Relaxed structures: Hf3In on amorphous HfO2

The learned potential PET-MAD made the oxide and the electrode by melting and quenching. DFT then relaxed the atoms toward forces of 0.1 eV/Å.

A periodic stack of oxide and electrode (Hf81In13O84), relaxed in r2SCAN:
178
Lattice="10.5 0 0 0 10.5 0 0 0 25.9904" pbc="T T T"
O 7.1 0.666 0.063
Hf 2.913 1.591 0.188
O 8.731 3.173 0.325
O 4.507 5.742 0.539
Hf 6.737 2.66 0.642
Hf 5.48 10.057 0.614
O 1.466 8.045 0.663
O 4.329 8.329 0.913
O 10.1 5.298 1.099
O 2.177 5.59 1.171
Hf 6.216 6.545 1.198
Hf 0.65 9.854 1.19
O 4.915 1.625 1.311
O 7.022 8.545 1.28
O 9.604 8.342 1.389
Hf 10.485 3.202 1.52
O 2.567 0.252 1.727
O 2.004 2.892 1.876
Hf 3.572 4.321 2.061
O 10.265 1.275 2.167
O 5.72 4.053 2.163
Hf 0.641 6.718 2.158
O 7.646 6.013 2.491
O 7.34 2.175 2.615
O 5.54 10.03 2.607
O 5.296 7.136 3.017
Hf 8.254 8.087 3.009
Hf 3.985 8.69 3.098
O 9.334 3.655 3.194
O 2.371 7.417 3.152
O 0.934 9.667 3.215
Hf 5.38 1.447 3.444
Hf 2.025 0.987 3.607
O 3.571 2.526 3.687
Hf 7.262 4.152 3.665
O 0.981 5.277 3.673
O 9.903 7.343 3.788
Hf 8.92 1.435 3.886
O 3.885 5.125 3.913
O 8.909 9.819 3.971
O 3.826 0.072 4.153
O 7.019 0.847 4.581
O 0.515 1.994 4.642
O 6.963 8.178 4.58
O 5.786 3.193 4.736
Hf 2.389 6.296 4.913
Hf 10.454 4.004 5.013
Hf 5.539 6.74 5.112
O 3.978 8.106 5.103
Hf 0.179 8.95 5.116
O 7.242 5.528 5.179
O 8.561 2.95 5.325
O 1.71 10.316 5.415
Hf 3.959 3.588 5.559
Hf 7.436 9.8 5.721
O 1.909 4.364 5.781
O 1.247 7.516 5.886
O 3.315 1.756 6.289
O 4.121 5.669 6.309
Hf 3.632 10.121 6.331
O 5.626 10.271 6.403
O 9.041 8.397 6.462
O 9.815 5.154 6.58
Hf 0.862 1.156 6.784
Hf 8.287 6.504 6.798
O 6.355 7.325 6.936
Hf 8.668 2.279 7.312
Hf 1.218 4.209 7.819
Hf 9.207 9.816 8.11
Hf 6.018 0.354 8.348
Hf 3.412 2.152 8.447
Hf 3.931 5.493 8.391
In 6.326 3.532 8.498
Hf 5.987 7.96 8.867
Hf 9.227 4.827 9.195
Hf 3.2 9.691 9.185
Hf 0.331 2.009 9.59
In 1.173 6.686 9.639
In 8.022 1.153 10.396
Hf 5.919 5.505 10.634
In 0.291 9.542 10.578
Hf 2.542 3.82 10.711
Hf 8.722 7.104 10.92
Hf 3.774 7.519 10.985
Hf 5.095 2.513 11.165
Hf 5.662 9.947 11.329
Hf 8.151 3.989 11.679
Hf 2.61 0.596 11.762
Hf 0.256 4.926 12.051
Hf 10.242 1.636 12.46
Hf 6.305 7.399 12.846
Hf 1.152 7.913 12.838
Hf 3.725 5.435 12.992
Hf 8.852 9.28 13.034
Hf 7.338 1.392 13.398
Hf 2.026 2.964 13.627
In 3.896 8.952 13.65
In 6.337 4.287 13.87
Hf 4.481 1.533 13.975
Hf 8.861 6.423 14.006
Hf 9.361 3.491 14.537
Hf 1.587 0.256 14.661
In 1.361 5.643 14.882
Hf 6.478 9.706 15.098
Hf 9.204 0.646 15.556
Hf 5.25 6.785 15.645
In 10.426 8.392 15.757
In 4.031 3.981 15.862
Hf 6.558 2.172 16.218
In 2.798 8.563 16.341
In 0.957 2.706 16.648
In 7.581 4.996 16.566
Hf 3.573 1.114 16.944
Hf 7.902 7.816 17.165
Hf 10.448 5.704 17.363
Hf 5.211 9.135 17.754
In 7.684 0.277 18.058
O 1.143 6.085 18.835
O 3.259 0.762 18.938
O 7.346 7.539 19.142
O 7.054 4.292 19.428
Hf 1.531 1.865 19.506
O 5.27 9.289 19.754
Hf 8.152 5.849 19.904
O 10.214 1.686 20.142
O 2.174 3.586 20.227
O 4.729 2.451 20.645
Hf 7.219 9.008 20.561
Hf 4.412 0.378 20.688
Hf 1.56 5.636 20.685
O 9.86 5.043 20.817
O 9.14 9.768 21.027
Hf 6.204 3.786 21.103
O 3.396 6.216 21.206
O 2.447 1.118 21.299
Hf 8.807 1.221 21.472
O 6.709 5.667 21.542
O 8.477 7.421 21.476
O 6.748 0.4 21.581
O 7.908 3.057 21.835
O 0.875 7.181 21.799
O 3.485 9.276 21.812
Hf 3.135 2.899 21.965
O 6.007 8.183 22.075
Hf 10.114 8.532 22.279
O 1.506 4.264 22.517
Hf 4.125 7.468 22.509
Hf 9.659 4.174 22.566
O 4.694 3.982 22.742
O 4.552 0.883 22.768
O 10.171 2.281 22.804
O 0.744 10.101 23.063
Hf 7.263 6.938 23.171
Hf 2.877 10.322 23.486
O 8.469 0.626 23.556
O 8.173 5.139 23.592
Hf 6.381 0.711 23.788
O 2.445 2.144 23.842
O 5.42 6.435 23.923
O 8.985 8.16 23.895
O 3.172 8.351 24.166
Hf 10.468 0.998 24.351
O 10.419 4.829 24.437
O 3.006 5.64 24.387
Hf 1.765 4.073 24.518
O 6.054 2.585 24.642
Hf 4.997 4.548 24.652
O 6.438 9.297 24.651
O 4.205 0.316 25.174
O 1.642 0.142 25.367
Hf 8.729 5.122 25.595
O 7.703 6.898 25.592
Hf 8.245 8.987 25.633
O 0.775 2.549 25.662
O 3.548 3.513 25.797
O 9.68 10.384 25.833
O 6.683 4.683 25.916
Hf 3.055 7.108 25.865

A periodic stack of oxide and electrode (Hf81In13O84), relaxed in r2SCAN:
178
Lattice="10.5 0 0 0 10.5 0 0 0 25.9714" pbc="T T T"
O 5.308 3.775 0.041
O 4.494 9.434 0.08
Hf 0.933 0.513 0.373
O 0.354 9.094 0.421
O 9.117 0.539 0.46
O 2.795 7.419 0.548
Hf 7.52 3.932 0.643
Hf 4.532 5.739 0.557
O 6.74 5.727 0.687
O 9.016 7.357 0.748
O 7.147 9.215 0.725
Hf 3.631 2.855 1.128
O 5.286 1.38 1.2
Hf 0.675 7.328 1.349
O 1.648 3.39 1.722
O 9.489 3.617 1.671
O 5.157 7.344 1.676
Hf 7.187 7.467 1.773
O 2.276 10.211 1.787
Hf 8.944 1.652 2.139
Hf 3.756 8.797 2.088
O 4.205 4.667 2.239
O 0.307 0.98 2.347
O 7.124 3.002 2.425
O 0.175 5.94 2.724
O 7.626 0.444 2.985
O 2.017 8.017 3.045
O 3.844 2.306 3.123
O 9.918 8.538 3.147
Hf 5.735 1.371 3.203
O 4.58 10.215 3.267
Hf 0.46 3.94 3.38
O 7.495 5.964 3.385
O 6.82 8.442 3.521
Hf 0.997 9.918 3.512
O 9.196 2.581 3.967
O 2.18 4.989 4.149
Hf 4.008 4.033 4.203
O 4.211 7.94 4.2
Hf 7.746 4.093 4.297
Hf 9.718 6.877 4.41
O 5.902 2.98 4.672
O 9.619 4.878 4.732
Hf 8.028 9.733 4.658
O 9.924 0.084 4.761
Hf 2.618 6.839 4.842
O 0.988 2.571 4.938
O 2.367 10.447 4.948
O 6.22 0.25 5.034
Hf 6.231 7.011 4.953
O 4.522 5.707 5.29
O 0.809 7.362 5.382
O 8.264 7.872 5.439
Hf 4.388 9.722 5.352
Hf 9.731 1.816 5.825
O 7.057 5.357 5.846
O 3.401 3.379 6.029
O 8.106 3.067 6.201
Hf 2.381 1.674 6.27
O 5.664 8.344 6.34
O 4.34 0.986 6.467
O 8.151 0.441 6.566
Hf 6.388 1.782 6.574
O 0.56 1.522 7.274
Hf 4.389 4.477 7.527
Hf 7.599 4.597 7.634
In 2.135 8.774 7.947
Hf 4.976 8.062 8.307
In 10.32 5.704 8.537
Hf 7.833 10.29 8.527
Hf 4.279 0.571 8.621
Hf 1.058 0.942 9.138
In 7.889 7.343 9.222
Hf 6.202 2.493 9.516
Hf 2.557 6.254 9.642
Hf 3.278 3.323 9.852
Hf 5.494 5.519 9.965
Hf 10.223 8.947 10.334
In 8.29 4.253 10.656
Hf 3.163 9.234 10.746
In 0.593 3.251 11.018
Hf 6.246 9.44 10.97
Hf 8.763 1.154 11.065
Hf 0.045 6.117 11.723
Hf 4.01 1.55 11.77
Hf 7.421 6.668 12.221
Hf 0.941 0.494 12.26
Hf 4.272 6.84 12.262
Hf 5.807 3.999 12.579
Hf 2.718 4.291 12.906
Hf 1.609 8.195 12.893
Hf 9.055 9.034 13.148
In 6.574 0.985 13.242
Hf 9.361 3.764 13.486
Hf 3.632 10.227 13.893
Hf 6.053 8.447 14.081
Hf 0.785 6.107 14.701
Hf 1.19 2.092 14.847
Hf 4.312 2.536 14.86
Hf 4.894 5.553 14.956
Hf 8.371 6.364 15.048
Hf 8.938 1.125 15.059
In 7.029 3.533 15.388
Hf 0.602 9.279 15.438
Hf 3.29 7.939 15.65
Hf 5.748 0.237 16.2
In 2.451 4.391 16.365
Hf 9.9 3.967 16.475
In 8.336 9.118 16.499
In 2.942 0.431 16.817
In 5.965 7.551 17.002
Hf 10.332 6.944 17.441
Hf 0.085 0.822 17.563
In 7.686 2.063 17.848
Hf 4.814 3.029 17.939
In 7.547 5.271 17.872
O 3.857 4.672 19.137
O 1.177 6.863 19.076
O 0.734 0.334 19.406
Hf 1.902 4.946 19.363
O 4.201 1.942 19.546
O 9.188 8.285 19.59
Hf 0.74 8.796 19.875
O 1.43 3.028 19.979
Hf 5.33 5.628 20.164
O 4.716 7.521 20.166
Hf 2.415 1.22 20.301
O 7.943 1.182 20.453
O 6.215 3.645 20.554
O 6.094 9.989 20.614
Hf 5.964 1.588 20.74
O 9.573 4.551 20.819
Hf 8.233 9.713 20.76
O 2.437 9.498 20.852
Hf 9.095 6.639 21.005
O 7.099 5.892 21.211
Hf 4.438 9.111 21.24
O 1.955 5.066 21.451
O 0.355 7.507 21.515
O 10.099 9.867 21.57
O 4.07 0.784 21.77
Hf 0.564 3.528 21.902
Hf 7.808 3.975 21.905
O 7.754 8.126 21.912
O 4.6 5.704 22.082
O 1.635 1.738 22.18
O 6.742 2.244 22.586
O 9.346 2.754 22.765
O 8.948 5.747 22.865
Hf 6.36 6.822 23.035
Hf 0.71 8.928 23.027
O 4.955 8.454 23.053
Hf 2.951 5.336 23.251
O 3.811 3.317 23.404
O 6.699 4.722 23.546
O 2.192 7.253 23.529
Hf 3.081 1.333 23.597
O 1.201 4.2 23.739
O 2.443 9.86 23.932
Hf 5.664 3.067 24.083
O 9.962 7.953 24.149
O 4.968 1.105 24.315
O 10.331 10.471 24.274
Hf 8.988 1.556 24.357
O 7.661 10.413 24.355
O 4.581 6.418 24.569
O 7.431 7.397 24.604
Hf 3.552 8.243 24.674
Hf 9.09 6.212 24.778
O 9.002 4.291 25.289
O 0.095 2.218 25.429
O 7.271 2.253 25.41
Hf 8.88 9.159 25.47
Hf 6.061 0.187 25.743
O 2.611 1.672 25.658
Hf 0.852 4.036 25.839
O 2.896 4.565 25.787
O 0.452 5.996 25.827

A periodic stack of oxide and electrode (Hf81In13O84), relaxed in r2SCAN:
178
Lattice="10.5 0 0 0 10.5 0 0 0 25.7006" pbc="T T T"
Hf 5.445 1.619 0.133
Hf 8.575 8.891 0.067
Hf 8.129 4.298 0.281
Hf 5.516 6.498 0.29
O 1.815 0.126 0.471
O 4.338 0.009 0.806
O 6.832 8.279 0.788
O 1.303 5.069 0.975
O 9.756 7.524 0.973
O 6.909 0.563 1.129
O 1.816 7.781 1.123
O 4.368 7.992 1.392
O 9.541 10.093 1.445
O 3.868 5.446 1.457
O 6.865 5.454 1.489
O 10.409 2.037 1.741
O 5.069 2.76 1.666
O 2.479 2.888 1.741
O 9.47 4.844 1.675
O 7.817 3.03 2.049
Hf 5.729 9.573 2.183
Hf 2.573 0.766 2.378
Hf 8.485 1.171 2.451
Hf 0.593 3.835 2.453
Hf 0.166 8.147 2.683
Hf 3.996 3.813 2.914
Hf 3.505 6.95 2.971
O 1.37 9.807 3.031
Hf 8.075 5.02 3.223
O 4.156 10.468 3.31
O 9.042 6.804 3.378
O 1.425 6.84 3.515
O 7.272 10.3 3.467
O 5.165 8.192 3.697
O 4.744 5.467 3.784
O 2.091 4.35 3.92
O 1.79 1.654 4.069
O 9.625 3.929 4.069
O 9.456 1.089 4.326
O 9.996 8.85 4.52
O 4.282 2.799 4.599
O 7.18 5.941 4.932
O 3.335 7.12 5.048
Hf 0.756 10.446 4.998
Hf 4.379 9.326 5.234
Hf 8.685 7.35 5.305
O 7.525 2.396 5.4
Hf 1.619 5.913 5.434
Hf 7.777 0.157 5.471
O 5.681 0.332 5.635
O 2.529 9.812 5.578
Hf 2.378 2.863 5.692
Hf 5.122 6.033 5.766
Hf 9.595 2.743 5.856
O 7.656 8.819 6.013
Hf 5.625 2.37 6.078
O 10.207 6.393 6.135
O 0.751 4.056 6.2
O 3.204 4.856 6.336
O 0.799 1.545 6.448
O 5.237 7.937 6.549
O 5.799 4.308 6.722
O 3.707 2.096 7.015
Hf 10.378 5.715 8.097
In 1.781 8.102 8.12
Hf 0.135 0.485 8.2
Hf 2.917 5.347 8.386
In 6.997 1.247 8.531
Hf 5.016 7.749 8.535
Hf 5.799 4.66 8.736
In 8.083 9.042 8.816
Hf 3.918 1.971 9.037
In 9.066 3.204 9.053
In 7.96 6.295 9.68
Hf 2.54 10.042 10.181
Hf 1.143 2.425 10.61
Hf 10.44 8.22 10.557
Hf 5.637 10.084 10.728
Hf 8.854 0.506 10.907
Hf 6.681 2.736 11.113
Hf 3.855 4.156 11.114
Hf 2.331 6.713 11.133
Hf 10.198 5.13 11.313
Hf 5.33 6.804 11.257
Hf 3.566 1.407 12.14
Hf 7.858 8.245 12.075
Hf 0.77 0.027 12.62
Hf 3.428 8.97 12.79
Hf 9.349 2.702 12.931
Hf 7.116 5.097 12.897
Hf 6.809 0.772 13.337
Hf 1.754 3.765 13.394
Hf 0.285 7.012 13.527
In 3.922 6.1 13.673
In 4.993 3.287 14.168
Hf 5.964 8.437 14.364
Hf 8.926 9.504 14.541
Hf 3.65 0.577 14.922
In 8.158 6.608 15.035
Hf 0.565 1.584 15.255
In 1.401 9.181 15.367
Hf 10.332 4.424 15.527
In 8.054 2.495 15.873
In 2.208 6.119 15.946
Hf 5.401 5.606 16.296
In 6.224 0.22 16.412
Hf 2.804 3.295 16.576
Hf 3.999 8.417 16.729
Hf 10.156 7.277 16.963
In 9.538 10.184 17.266
Hf 7.076 8.031 17.385
Hf 8.106 5.062 17.65
Hf 3.177 0.566 17.761
Hf 5.741 3.001 17.956
Hf 0.281 2.224 18.159
O 3.071 8.836 18.748
O 0.38 7.257 18.835
O 1.441 0.719 19.131
Hf 1.017 9.146 19.342
O 6.608 4.49 19.495
O 7.039 8.451 19.537
O 6.968 1.997 19.649
O 4.128 0.489 19.736
O 9.075 5.029 19.751
Hf 4.895 8.831 19.751
O 4.446 3.027 19.871
O 9.781 2.26 20.025
Hf 4.152 5.074 20.035
Hf 7.238 6.382 20.052
O 2.187 5.139 20.221
O 5.184 6.816 20.23
Hf 2.668 1.965 20.341
Hf 0.422 6.007 20.42
Hf 8.127 3.385 20.627
O 9.98 9.79 20.626
Hf 5.554 1.495 20.93
O 1.267 7.785 21.119
O 8.817 7.312 21.189
Hf 8.088 9.217 21.174
O 6.074 10.034 21.259
O 1.865 0.143 21.506
Hf 10.364 1.061 21.63
O 4.003 8.612 21.796
O 4.54 4.765 21.951
O 7.388 5.157 22.005
O 3.902 1.81 22.079
O 1.379 2.63 22.053
O 8.441 0.469 22.158
O 6.63 2.687 22.241
O 10.261 5.452 22.285
O 9.223 2.823 22.465
Hf 2.185 8.884 22.472
O 7.2 8.301 22.914
Hf 8.579 6.503 23.138
Hf 5.402 9.264 23.219
Hf 5.878 4.423 23.271
Hf 2.553 1.482 23.515
O 0.605 0.588 23.623
Hf 0.185 3.876 23.584
Hf 7.91 1.649 23.734
O 3.382 10.113 23.863
O 6.138 0.487 24.035
O 1.731 5.176 24.225
O 9.572 7.862 24.248
O 1.833 8.004 24.277
O 7.043 5.812 24.54
O 4.766 7.994 24.629
O 9.554 5.258 24.692
O 8.835 0.177 24.812
O 3.878 2.458 24.765
O 1.385 2.693 24.846
O 4.6 5.076 24.798
O 6.732 3.055 24.864
O 9.306 2.712 24.98
Hf 0.667 6.677 25.397
Hf 0.057 1.044 25.614
Hf 2.87 4.179 25.591
Hf 3.09 8.957 25.68
